Relaxed structures: P4/mbm Nb3B2(110) on Fm-3m TaN(100)

3 cells of Nb3B2(110) on 9 of TaN(100), with [1-11] along [011]; the film is strained by +2.1% and −1.8% in the plane and +0.2% along its normal. The learned potential PET-MAD placed the film on the substrate, for up to three pairs of terminations. DFT then relaxed up to 6 Å on each side of the interface, with the rest of the substrate held and the rest of the film rigid, and the same atoms of each slab alone.

The interface (36 B, 54 N, 54 Nb and 54 Ta atoms), relaxed in r2SCAN+rVV10:
198
Lattice="-9.3095 0 0 -3.1032 -9.3095 0 0 0 38.4" pbc="T T F"
N -9.587 -6.307 6.514
N -6.484 -6.307 6.514
N -3.381 -6.307 6.514
N -9.587 -3.204 6.514
N -6.484 -3.204 6.514
N -3.381 -3.204 6.514
N -6.484 -0.101 6.514
N -3.381 -0.101 6.514
N -0.277 -0.101 6.514
Ta -11.14 -7.862 6.875
Ta -8.037 -7.862 6.875
Ta -4.934 -7.862 6.875
Ta -8.037 -4.759 6.875
Ta -4.934 -4.759 6.875
Ta -1.831 -4.759 6.875
Ta -8.037 -1.655 6.875
Ta -4.934 -1.655 6.875
Ta -1.831 -1.655 6.875
Ta -9.547 -6.285 8.801
Ta -6.444 -6.285 8.801
Ta -3.341 -6.285 8.801
Ta -9.547 -3.182 8.801
Ta -6.444 -3.182 8.801
Ta -3.341 -3.182 8.801
Ta -6.444 -0.079 8.801
Ta -3.341 -0.079 8.801
Ta -0.238 -0.079 8.801
N -11.098 -7.833 9.052
N -7.995 -7.833 9.052
N -4.892 -7.833 9.052
N -7.995 -4.73 9.052
N -4.892 -4.73 9.052
N -1.789 -4.73 9.052
N -7.995 -1.627 9.052
N -4.892 -1.627 9.052
N -1.789 -1.627 9.052
N -9.61 -6.299 11.056
N -6.507 -6.299 11.056
N -3.404 -6.299 11.056
N -9.61 -3.196 11.056
N -6.507 -3.196 11.056
N -3.404 -3.196 11.056
N -6.507 -0.093 11.056
N -3.404 -0.093 11.056
N -0.301 -0.093 11.056
Ta -11.154 -7.848 11.267
Ta -8.05 -7.848 11.267
Ta -4.947 -7.848 11.267
Ta -8.05 -4.745 11.267
Ta -4.947 -4.745 11.267
Ta -1.844 -4.745 11.267
Ta -8.05 -1.641 11.267
Ta -4.947 -1.641 11.267
Ta -1.844 -1.641 11.267
Ta -9.556 -9.146 13.28
Ta -9.596 -6.381 13.321
Ta -6.417 -6.197 13.284
Ta -3.408 -6.198 13.265
Ta -3.494 -3.255 13.267
Ta -9.426 -3.153 13.277
Ta -6.538 -3.197 13.291
Ta -3.229 -0.164 13.267
Ta -0.372 -0.224 13.28
N -11.323 -7.855 13.45
N -7.82 -7.838 13.432
N -4.896 -7.812 13.449
N -1.765 -4.691 13.409
N -4.981 -1.553 13.364
N -1.85 -1.865 13.497
N -7.914 -1.505 13.46
N -8.043 -4.801 13.6
N -4.979 -4.712 13.66
Ta -8.166 -7.684 15.542
N -6.453 -6.33 15.528
N -3.409 -6.282 15.47
N -9.527 -3.199 15.487
N -6.474 -3.145 15.529
Ta -4.85 -1.696 15.481
N -6.443 -0.053 15.489
N -3.373 -0.089 15.522
N -0.281 -0.11 15.483
N -9.643 -6.198 15.583
Ta -1.868 -4.743 15.636
N -3.417 -3.241 15.557
Ta -8.138 -1.576 15.635
Ta -4.858 -7.974 15.654
Ta -11.118 -7.795 15.66
Ta -1.805 -1.673 15.691
Ta -4.986 -4.781 15.967
Ta -7.94 -4.711 15.952
N -7.845 -7.881 17.521
N -5.033 -1.513 17.464
N -11.351 -7.902 17.621
N -1.82 -4.628 17.589
N -2.038 -1.935 17.62
N -7.952 -1.209 17.613
N -4.877 -8.337 17.748
Ta -6.003 -6.556 17.837
Ta -6.714 -2.903 17.807
Ta -3.703 -3.401 17.987
Ta -9.496 -9.105 18.118
N -4.273 -5.451 18.112
Ta -3.43 -0.309 18.064
N -8.452 -3.971 18.163
Ta -8.735 -6.016 18.262
Ta -3.144 -9.286 18.89
Ta -2.276 -6.248 18.907
Ta -10.272 -3.225 18.968
B -5.68 -3.149 19.739
B -6.9 -6.266 19.796
B -4.767 -0.069 19.838
Nb -4.815 -5.261 20.326
Nb -7.768 -4.161 20.389
Nb -5.792 -8.323 20.459
B -11.098 -8.195 20.521
B -3.471 -7.557 20.501
B -10.106 -5.078 20.467
B -2.481 -4.347 20.509
B -9.071 -1.856 20.515
B -1.438 -1.274 20.525
Nb -6.757 -1.123 20.534
Nb -8.825 -7.326 20.598
Nb -3.74 -2.128 20.559
B -6.81 -6.246 21.507
B -5.731 -3.207 21.469
B -4.726 -0.08 21.531
Nb -2.15 -6.271 22.03
Nb -1.102 -3.159 22.048
Nb -0.072 -0.068 22.066
Nb -9.909 -8.604 22.711
Nb -4.729 -7.045 22.651
Nb -8.876 -5.477 22.682
Nb -3.69 -3.963 22.667
Nb -7.833 -2.404 22.677
Nb -2.649 -0.831 22.691
Nb -7.309 -7.819 23.342
Nb -6.278 -4.725 23.311
Nb -5.242 -1.629 23.342
B -1.627 -4.721 23.947
B -2.665 -7.819 23.951
B -0.588 -1.621 23.951
B -8.705 -9.06 24.88
Nb -4.655 -8.827 24.874
Nb -9.971 -6.819 24.881
B -5.917 -6.592 24.873
B -7.672 -5.952 24.874
Nb -3.622 -5.725 24.871
Nb -8.935 -3.72 24.869
B -4.881 -3.496 24.871
B -6.637 -2.854 24.873
Nb -2.587 -2.624 24.879
Nb -7.9 -0.617 24.879
B -3.85 -0.388 24.879
B -2.657 -7.825 25.799
B -1.623 -4.722 25.799
B -0.589 -1.619 25.799
Nb -7.315 -7.824 26.441
Nb -6.28 -4.721 26.441
Nb -5.246 -1.618 26.441
Nb -9.903 -8.599 27.055
Nb -4.725 -7.05 27.054
Nb -8.869 -5.496 27.055
Nb -3.69 -3.946 27.054
Nb -7.834 -2.393 27.055
Nb -2.656 -0.843 27.054
Nb -2.142 -6.274 27.679
Nb -1.107 -3.17 27.679
Nb -0.073 -0.067 27.679
B -6.796 -6.274 28.3
B -5.762 -3.171 28.3
B -4.727 -0.068 28.3
Nb -5.834 -8.369 29.22
Nb -8.79 -7.282 29.221
Nb -4.8 -5.266 29.22
Nb -7.756 -4.179 29.221
Nb -3.765 -2.163 29.22
Nb -6.721 -1.076 29.221
B -11.083 -8.149 29.268
B -3.544 -7.503 29.269
B -10.049 -5.046 29.268
B -2.51 -4.4 29.269
B -9.014 -1.942 29.268
B -1.476 -1.297 29.269
B -6.795 -6.274 30.14
B -5.761 -3.171 30.14
B -4.726 -0.068 30.14
Nb -2.142 -6.274 30.703
Nb -1.107 -3.171 30.703
Nb -0.073 -0.068 30.703
Nb -9.868 -8.631 31.513
Nb -4.75 -7.024 31.512
Nb -8.834 -5.528 31.513
Nb -3.716 -3.92 31.512
Nb -7.799 -2.425 31.513
Nb -2.682 -0.817 31.512
Nb -7.311 -7.824 31.863
Nb -6.276 -4.721 31.863
Nb -5.242 -1.618 31.863

The slab of Fm-3m TaN(100) alone (54 N and 54 Ta atoms), relaxed in r2SCAN+rVV10:
108
Lattice="-9.3095 0 0 -3.1032 -9.3095 0 0 0 25.6" pbc="T T F"
N -9.587 -6.307 7.025
N -6.484 -6.307 7.025
N -3.381 -6.307 7.025
N -9.587 -3.204 7.025
N -6.484 -3.204 7.025
N -3.381 -3.204 7.025
N -6.484 -0.101 7.025
N -3.381 -0.101 7.025
N -0.277 -0.101 7.025
Ta -11.14 -7.862 7.386
Ta -8.037 -7.862 7.386
Ta -4.934 -7.862 7.386
Ta -8.037 -4.759 7.386
Ta -4.934 -4.759 7.386
Ta -1.831 -4.759 7.386
Ta -8.037 -1.655 7.386
Ta -4.934 -1.655 7.386
Ta -1.831 -1.655 7.386
Ta -9.547 -6.285 9.311
Ta -6.444 -6.285 9.311
Ta -3.341 -6.285 9.311
Ta -9.547 -3.182 9.311
Ta -6.444 -3.182 9.311
Ta -3.341 -3.182 9.311
Ta -6.444 -0.079 9.311
Ta -3.341 -0.079 9.311
Ta -0.238 -0.079 9.311
N -11.098 -7.833 9.562
N -7.995 -7.833 9.562
N -4.892 -7.833 9.562
N -7.995 -4.73 9.562
N -4.892 -4.73 9.562
N -1.789 -4.73 9.562
N -7.995 -1.627 9.562
N -4.892 -1.627 9.562
N -1.789 -1.627 9.562
N -9.61 -6.299 11.566
N -6.507 -6.299 11.566
N -3.404 -6.299 11.566
N -9.61 -3.196 11.566
N -6.507 -3.196 11.566
N -3.404 -3.196 11.566
N -6.507 -0.093 11.566
N -3.404 -0.093 11.566
N -0.301 -0.093 11.566
Ta -11.154 -7.848 11.777
Ta -8.05 -7.848 11.777
Ta -4.947 -7.848 11.777
Ta -8.05 -4.745 11.777
Ta -4.947 -4.745 11.777
Ta -1.844 -4.745 11.777
Ta -8.05 -1.641 11.777
Ta -4.947 -1.641 11.777
Ta -1.844 -1.641 11.777
Ta -9.306 -9.202 13.745
Ta -6.185 -9.212 13.745
Ta -3.103 -9.197 13.746
Ta -9.304 -6.099 13.745
Ta -6.208 -6.096 13.745
Ta -3.081 -6.109 13.745
Ta -9.294 -3.003 13.745
Ta -6.192 -3.003 13.745
Ta -3.106 -2.99 13.746
N -10.853 -7.658 14.024
N -7.753 -7.662 14.014
N -4.657 -7.647 14.017
N -7.754 -4.55 14.023
N -4.645 -4.561 14.016
N -1.554 -4.547 14.016
N -7.757 -1.451 14.015
N -1.54 -1.457 14.02
N -4.656 -1.441 14.019
N -9.405 -9.289 16.005
N -6.277 -9.273 16.007
N -3.189 -9.271 16.014
N -9.387 -6.164 16.013
N -6.306 -6.181 16.008
N -3.179 -6.177 16.005
N -9.396 -3.08 16.005
N -6.277 -3.063 16.01
N -3.2 -3.069 16.01
Ta -10.932 -7.722 16.23
Ta -7.852 -7.735 16.221
Ta -4.74 -7.706 16.225
Ta -7.831 -4.609 16.23
Ta -4.74 -4.631 16.222
Ta -1.644 -4.612 16.223
Ta -7.852 -1.522 16.222
Ta -4.733 -1.498 16.227
Ta -1.631 -1.522 16.227
Ta -9.291 -9.185 18.144
Ta -6.186 -9.201 18.143
Ta -3.089 -9.187 18.146
Ta -9.297 -6.085 18.145
Ta -6.187 -6.084 18.144
Ta -3.082 -6.098 18.143
Ta -9.287 -2.986 18.144
Ta -6.191 -2.987 18.144
Ta -3.084 -2.983 18.144
N -10.855 -7.648 18.545
N -7.751 -7.648 18.526
N -4.656 -7.65 18.534
N -7.753 -4.546 18.542
N -4.647 -4.545 18.529
N -1.551 -4.545 18.531
N -7.755 -1.44 18.529
N -4.654 -1.444 18.536
N -1.542 -1.443 18.539

The strained slab of P4/mbm Nb3B2(110) alone (36 B and 54 Nb atoms), relaxed in r2SCAN+rVV10:
90
Lattice="-9.3095 0 0 -3.1032 -9.3095 0 0 0 25.6" pbc="T T F"
B -6.754 -6.25 6.76
B -5.72 -3.147 6.76
B -4.686 -0.044 6.76
Nb -5.843 -8.307 7.431
Nb -8.7 -7.297 7.431
Nb -4.809 -5.204 7.431
Nb -7.666 -4.194 7.431
Nb -3.774 -2.1 7.431
Nb -6.632 -1.091 7.431
B -11.089 -8.094 7.619
B -3.455 -7.51 7.619
B -10.055 -4.99 7.619
B -2.42 -4.407 7.619
B -9.02 -1.887 7.619
B -1.386 -1.304 7.619
B -6.755 -6.251 8.499
B -5.72 -3.147 8.499
B -4.686 -0.044 8.499
Nb -2.1 -6.25 8.963
Nb -1.065 -3.147 8.963
Nb -0.031 -0.044 8.963
Nb -9.847 -8.588 9.631
Nb -4.697 -7.016 9.632
Nb -8.813 -5.485 9.631
Nb -3.662 -3.913 9.632
Nb -7.779 -2.382 9.631
Nb -2.628 -0.81 9.632
Nb -7.272 -7.802 10.271
Nb -6.238 -4.699 10.271
Nb -5.203 -1.596 10.271
B -2.617 -7.802 10.918
B -1.583 -4.699 10.918
B -0.548 -1.596 10.918
B -8.667 -9.031 11.831
Nb -4.613 -8.805 11.82
Nb -9.931 -6.8 11.82
B -5.877 -6.573 11.831
B -7.633 -5.928 11.831
Nb -3.578 -5.701 11.82
Nb -8.896 -3.696 11.82
B -4.843 -3.47 11.831
B -6.598 -2.825 11.831
Nb -2.544 -2.598 11.82
Nb -7.862 -0.593 11.82
B -3.808 -0.366 11.831
B -2.616 -7.803 12.751
B -1.581 -4.7 12.751
B -0.547 -1.597 12.751
Nb -7.273 -7.802 13.393
Nb -6.239 -4.699 13.393
Nb -5.204 -1.595 13.393
Nb -9.861 -8.576 14.007
Nb -4.683 -7.027 14.006
Nb -8.827 -5.473 14.007
Nb -3.649 -3.924 14.006
Nb -7.793 -2.37 14.007
Nb -2.614 -0.821 14.006
Nb -2.1 -6.251 14.631
Nb -1.066 -3.148 14.631
Nb -0.031 -0.045 14.631
B -6.755 -6.252 15.252
B -5.72 -3.149 15.252
B -4.686 -0.046 15.252
Nb -5.792 -8.346 16.172
B -11.041 -8.126 16.22
B -3.503 -7.48 16.221
Nb -8.748 -7.26 16.173
Nb -4.758 -5.243 16.172
B -10.007 -5.023 16.22
B -2.469 -4.377 16.221
Nb -7.714 -4.157 16.173
Nb -3.724 -2.14 16.172
B -8.973 -1.92 16.22
B -1.434 -1.274 16.221
Nb -6.68 -1.053 16.173
B -6.754 -6.252 17.092
B -5.719 -3.148 17.092
B -4.685 -0.045 17.092
Nb -2.1 -6.251 17.654
Nb -1.066 -3.148 17.654
Nb -0.031 -0.045 17.654
Nb -9.826 -8.608 18.465
Nb -4.709 -7.001 18.464
Nb -8.792 -5.505 18.465
Nb -3.675 -3.898 18.464
Nb -7.758 -2.402 18.465
Nb -2.64 -0.794 18.464
Nb -7.269 -7.802 18.815
Nb -6.235 -4.699 18.815
Nb -5.2 -1.596 18.815

The interface (36 B, 54 N, 54 Nb and 54 Ta atoms), relaxed in r2SCAN+rVV10:
198
Lattice="-9.3095 0 0 -3.1032 -9.3095 0 0 0 40.32" pbc="T T F"
N -9.587 -6.307 7.42
N -6.484 -6.307 7.42
N -3.381 -6.307 7.42
N -9.587 -3.204 7.42
N -6.484 -3.204 7.42
N -3.381 -3.204 7.42
N -6.484 -0.101 7.42
N -3.381 -0.101 7.42
N -0.277 -0.101 7.42
Ta -11.14 -7.862 7.781
Ta -8.037 -7.862 7.781
Ta -4.934 -7.862 7.781
Ta -8.037 -4.759 7.781
Ta -4.934 -4.759 7.781
Ta -1.831 -4.759 7.781
Ta -8.037 -1.655 7.781
Ta -4.934 -1.655 7.781
Ta -1.831 -1.655 7.781
Ta -9.547 -6.285 9.707
Ta -6.444 -6.285 9.707
Ta -3.341 -6.285 9.707
Ta -9.547 -3.182 9.707
Ta -6.444 -3.182 9.707
Ta -3.341 -3.182 9.707
Ta -6.444 -0.079 9.707
Ta -3.341 -0.079 9.707
Ta -0.238 -0.079 9.707
N -11.098 -7.833 9.958
N -7.995 -7.833 9.958
N -4.892 -7.833 9.958
N -7.995 -4.73 9.958
N -4.892 -4.73 9.958
N -1.789 -4.73 9.958
N -7.995 -1.627 9.958
N -4.892 -1.627 9.958
N -1.789 -1.627 9.958
N -9.61 -6.299 11.961
N -6.507 -6.299 11.961
N -3.404 -6.299 11.961
N -9.61 -3.196 11.961
N -6.507 -3.196 11.961
N -3.404 -3.196 11.961
N -6.507 -0.093 11.961
N -3.404 -0.093 11.961
N -0.301 -0.093 11.961
Ta -11.154 -7.848 12.173
Ta -8.05 -7.848 12.173
Ta -4.947 -7.848 12.173
Ta -8.05 -4.745 12.173
Ta -4.947 -4.745 12.173
Ta -1.844 -4.745 12.173
Ta -8.05 -1.641 12.173
Ta -4.947 -1.641 12.173
Ta -1.844 -1.641 12.173
Ta -9.618 -6.34 14.172
Ta -3.387 -6.296 14.181
Ta -6.308 -6.223 14.17
Ta -6.506 -3.321 14.174
Ta -9.47 -3.243 14.156
Ta -3.282 -3.022 14.205
Ta -3.378 -0.19 14.177
Ta -6.398 -0.029 14.151
Ta -0.127 -0.008 14.185
N -7.91 -7.785 14.349
N -1.616 -1.575 14.282
N -4.911 -7.92 14.435
N -8.027 -4.883 14.406
N -1.817 -4.711 14.422
N -4.785 -4.638 14.438
N -5.017 -1.692 14.409
N -7.951 -1.636 14.403
N -11.095 -7.808 14.476
N -9.507 -6.327 16.427
N -3.347 -6.308 16.362
N -6.488 -6.245 16.401
N -6.538 -3.26 16.361
N -9.534 -3.089 16.406
Ta -1.829 -1.625 16.417
N -3.409 -0.202 16.402
N -0.222 -0.092 16.444
N -6.411 -0.019 16.354
Ta -7.88 -7.903 16.522
N -3.366 -3.157 16.458
Ta -8.134 -4.681 16.591
Ta -4.937 -7.866 16.686
Ta -11.124 -7.833 16.722
Ta -4.837 -4.756 16.657
Ta -1.778 -4.739 16.684
Ta -5.045 -1.714 16.65
Ta -7.929 -1.567 16.69
N -1.745 -1.635 18.502
Ta -6.292 -9.267 18.642
N -8.005 -7.83 18.62
Ta -9.704 -6.436 18.65
Ta -6.266 -6.211 18.592
Ta -6.275 -3.275 18.567
Ta -6.546 -0.043 18.561
N -7.963 -4.787 18.656
Ta -3.215 -3.23 18.724
Ta -9.683 -3.3 18.785
N -4.843 -1.554 18.836
N -4.677 -4.785 18.935
N -8.002 -1.74 18.863
N -11.287 -7.998 18.962
N -4.802 -7.708 18.978
N -1.797 -4.85 18.96
Ta -0.477 -0.12 19.253
Ta -3.208 -6.315 19.433
Nb -8.193 -7.889 20.767
Nb -7.492 -4.799 20.792
Nb -6.275 -1.675 20.857
Nb -4.797 -4.175 21.148
Nb -10.911 -8.514 21.191
Nb -5.596 -7.307 21.198
Nb -3.665 -1.065 21.208
Nb -9.968 -5.505 21.32
Nb -8.86 -2.35 21.261
Nb -2.16 -3.258 22.023
Nb -1.046 -0.191 22.115
Nb -3.174 -6.363 22.162
B -7.807 -6.361 22.584
B -6.803 -3.26 22.575
B -5.717 -0.152 22.567
Nb -6.837 -8.482 23.503
B -12.06 -8.267 23.531
B -4.584 -7.612 23.536
Nb -9.797 -7.37 23.516
Nb -5.835 -5.368 23.498
B -1.772 -5.097 23.536
B -3.567 -4.454 23.503
Nb -8.79 -4.255 23.524
Nb -4.792 -2.267 23.488
B -0.721 -2.062 23.516
B -2.505 -1.41 23.504
Nb -7.733 -1.155 23.517
B -7.808 -6.375 24.442
B -6.784 -3.265 24.431
B -5.727 -0.165 24.428
Nb -3.164 -6.364 25.115
Nb -2.135 -3.262 25.094
Nb -1.089 -0.17 25.104
Nb -10.913 -8.696 25.709
Nb -5.745 -7.146 25.707
Nb -9.889 -5.591 25.71
Nb -4.718 -4.04 25.702
Nb -8.851 -2.488 25.709
Nb -3.679 -0.942 25.701
Nb -8.332 -7.921 26.333
Nb -7.297 -4.818 26.333
Nb -6.263 -1.715 26.333
B -3.676 -7.921 26.974
B -2.642 -4.818 26.974
B -1.607 -1.715 26.974
B -9.718 -9.149 27.901
Nb -5.672 -8.927 27.901
Nb -10.99 -6.917 27.9
B -6.944 -6.69 27.901
B -8.684 -6.045 27.901
Nb -4.638 -5.823 27.901
Nb -9.956 -3.814 27.9
B -5.909 -3.587 27.901
B -7.65 -2.942 27.901
Nb -3.604 -2.72 27.901
Nb -8.922 -0.711 27.9
B -4.875 -0.484 27.901
B -3.676 -7.92 28.809
B -2.641 -4.817 28.809
B -1.607 -1.714 28.809
Nb -8.332 -7.92 29.469
Nb -7.298 -4.817 29.469
Nb -6.264 -1.714 29.469
Nb -10.901 -8.708 30.111
Nb -5.761 -7.131 30.11
Nb -9.867 -5.605 30.111
Nb -4.726 -4.027 30.11
Nb -8.832 -2.502 30.111
Nb -3.692 -0.924 30.11
Nb -3.159 -6.369 30.727
Nb -2.125 -3.266 30.727
Nb -1.09 -0.163 30.727
B -7.814 -6.368 31.248
B -6.78 -3.265 31.248
B -5.745 -0.162 31.248
B -2.844 -8.21 32.109
B -4.507 -7.631 32.109
B -1.809 -5.106 32.109
B -3.472 -4.528 32.109
B -0.775 -2.003 32.109
B -2.438 -1.425 32.109
Nb -6.901 -8.426 32.321
Nb -9.758 -7.415 32.324
Nb -5.867 -5.323 32.321
Nb -8.723 -4.312 32.324
Nb -4.832 -2.219 32.321
Nb -7.689 -1.209 32.324
B -7.81 -6.368 32.948
B -6.776 -3.265 32.948
B -5.741 -0.162 32.948

The strained slab of P4/mbm Nb3B2(110) alone (36 B and 54 Nb atoms), relaxed in r2SCAN+rVV10:
90
Lattice="-9.3095 0 0 -3.1032 -9.3095 0 0 0 25.6" pbc="T T F"
Nb -8.388 -7.869 6.757
Nb -7.354 -4.766 6.757
Nb -6.319 -1.663 6.757
Nb -10.927 -8.684 7.135
Nb -5.849 -7.054 7.135
Nb -9.893 -5.581 7.135
Nb -4.815 -3.951 7.135
Nb -8.858 -2.478 7.135
Nb -3.781 -0.848 7.135
Nb -3.216 -6.317 7.925
Nb -2.182 -3.214 7.925
Nb -1.148 -0.111 7.925
B -7.871 -6.317 8.486
B -6.837 -3.214 8.486
B -5.802 -0.111 8.486
Nb -6.908 -8.41 9.395
B -2.842 -8.198 9.36
B -4.625 -7.541 9.36
Nb -9.868 -7.328 9.395
Nb -5.874 -5.307 9.395
B -1.808 -5.094 9.36
B -3.591 -4.437 9.36
Nb -8.834 -4.225 9.395
Nb -4.84 -2.204 9.395
B -0.773 -1.991 9.36
B -2.556 -1.334 9.36
Nb -7.8 -1.122 9.395
B -7.871 -6.317 10.334
B -6.837 -3.214 10.334
B -5.802 -0.111 10.334
Nb -3.217 -6.318 10.957
Nb -2.182 -3.214 10.957
Nb -1.148 -0.111 10.957
Nb -10.983 -8.641 11.58
Nb -5.793 -7.097 11.58
Nb -9.949 -5.538 11.58
Nb -4.759 -3.994 11.58
Nb -8.915 -2.435 11.58
Nb -3.724 -0.89 11.58
Nb -8.389 -7.869 12.204
Nb -7.354 -4.766 12.204
Nb -6.32 -1.663 12.204
B -3.733 -7.869 12.845
B -2.699 -4.766 12.845
B -1.664 -1.663 12.845
B -9.775 -9.097 13.772
Nb -5.729 -8.875 13.772
Nb -11.047 -6.865 13.771
B -7.001 -6.638 13.772
B -8.741 -5.993 13.772
Nb -4.695 -5.771 13.772
Nb -10.013 -3.762 13.771
B -5.966 -3.535 13.772
B -7.707 -2.89 13.772
Nb -3.661 -2.668 13.772
Nb -8.979 -0.659 13.771
B -4.932 -0.432 13.772
B -3.732 -7.868 14.68
B -2.698 -4.765 14.68
B -1.664 -1.662 14.68
Nb -8.389 -7.868 15.339
Nb -7.355 -4.765 15.339
Nb -6.321 -1.662 15.339
Nb -10.958 -8.656 15.981
Nb -5.818 -7.079 15.981
Nb -9.924 -5.553 15.981
Nb -4.783 -3.975 15.981
Nb -8.889 -2.45 15.981
Nb -3.749 -0.872 15.981
Nb -3.216 -6.317 16.597
Nb -2.182 -3.214 16.597
Nb -1.147 -0.111 16.597
B -7.871 -6.316 17.119
B -6.837 -3.213 17.119
B -5.803 -0.11 17.119
B -2.901 -8.158 17.98
B -4.564 -7.579 17.98
B -1.866 -5.054 17.98
B -3.529 -4.476 17.98
B -0.832 -1.951 17.98
B -2.495 -1.373 17.98
Nb -6.958 -8.374 18.192
Nb -9.815 -7.363 18.195
Nb -5.924 -5.271 18.192
Nb -8.78 -4.26 18.195
Nb -4.889 -2.167 18.192
Nb -7.746 -1.157 18.195
B -7.867 -6.316 18.819
B -6.833 -3.213 18.819
B -5.798 -0.11 18.819
